Relaxed crystal structures

CeZnAsN (P4/nmm), relaxed in r2SCAN:
{"group": "P4/nmm", "origin": 2, "cell": {"a": 3.996, "c": 8.97}, "sites": [["Ce", "2c", 0.25, 0.25, 0.1236], ["Zn", "2b", 0.75, 0.25, 0.5], ["As", "2c", 0.25, 0.25, 0.6756], ["N", "2a", 0.75, 0.25, 0]]}

CeThN2Te (P4/nmm), relaxed in r2SCAN:
{"group": "P4/nmm", "origin": 2, "cell": {"a": 4.054, "c": 12.979}, "sites": [["Ce", "2c", 0.25, 0.25, 0.0829], ["Th", "2c", 0.25, 0.25, 0.4106], ["Te", "2c", 0.25, 0.25, 0.7561], ["N", "2a", 0.75, 0.25, 0], ["N", "2b", 0.75, 0.25, 0.5]]}

Ce3ThN4Te2 (P4mm), relaxed in r2SCAN:
{"group": "P4mm", "cell": {"a": 4.027, "c": 12.89}, "sites": [["N", "2c", 0.5, 0, 0], ["Ce", "1a", 0, 0, 0.0836], ["Te", "1b", 0.5, 0.5, 0.2477], ["Th", "1a", 0, 0, 0.4141], ["N", "2c", 0.5, 0, 0.5048], ["Ce", "1b", 0.5, 0.5, 0.5896], ["Te", "1a", 0, 0, 0.7541], ["Ce", "1b", 0.5, 0.5, 0.9147]]}

CeThN2Te (I4mm), relaxed in r2SCAN:
{"group": "I4mm", "cell": {"a": 4.054, "c": 12.985}, "sites": [["Te", "2a", 0, 0, 0], ["Ce", "2a", 0, 0, 0.6645], ["N", "4b", 0, 0.5, 0.2471], ["Th", "2a", 0, 0, 0.3368]]}

CeThN2Te (Cmmm), relaxed in r2SCAN:
{"group": "Cmmm", "cell": {"a": 13.018, "b": 5.73, "c": 5.729}, "sites": [["Te", "2a", 0, 0, 0], ["Te", "2c", 0.5, 0, 0.5], ["Ce", "4g", 0.3329, 0, 0], ["Th", "4h", 0.1608, 0, 0.5], ["N", "8m", 0.25, 0.25, 0.2472]]}

CeThN2Te (P3m1), relaxed in r2SCAN:
{"group": "P3m1", "cell": {"a": 4.034, "c": 7.533}, "sites": [["Te", "1a", 0, 0, 0], ["Ce", "1b", "1/3", "2/3", 0.3048], ["N", "1b", "1/3", "2/3", 0.6094], ["Th", "1c", "2/3", "1/3", 0.6828], ["N", "1c", "2/3", "1/3", 0.373]]}
